Relaxed crystal structures

NbRe (Pm-3m), relaxed in r2SCAN:
{"group": "Pm-3m", "cell": {"a": 3.191}, "sites": [["Nb", "1a", 0, 0, 0], ["Re", "1b", 0.5, 0.5, 0.5]]}

NbRu3B (Pm-3m), relaxed in r2SCAN:
{"group": "Pm-3m", "cell": {"a": 4.048}, "sites": [["Nb", "1a", 0, 0, 0], ["Ru", "3c", 0, 0.5, 0.5], ["B", "1b", 0.5, 0.5, 0.5]]}

NbMo (Pm-3m), relaxed in r2SCAN:
{"group": "Pm-3m", "cell": {"a": 3.219}, "sites": [["Nb", "1a", 0, 0, 0], ["Mo", "1b", 0.5, 0.5, 0.5]]}

NbW (Pm-3m), relaxed in r2SCAN:
{"group": "Pm-3m", "cell": {"a": 3.227}, "sites": [["Nb", "1a", 0, 0, 0], ["W", "1b", 0.5, 0.5, 0.5]]}
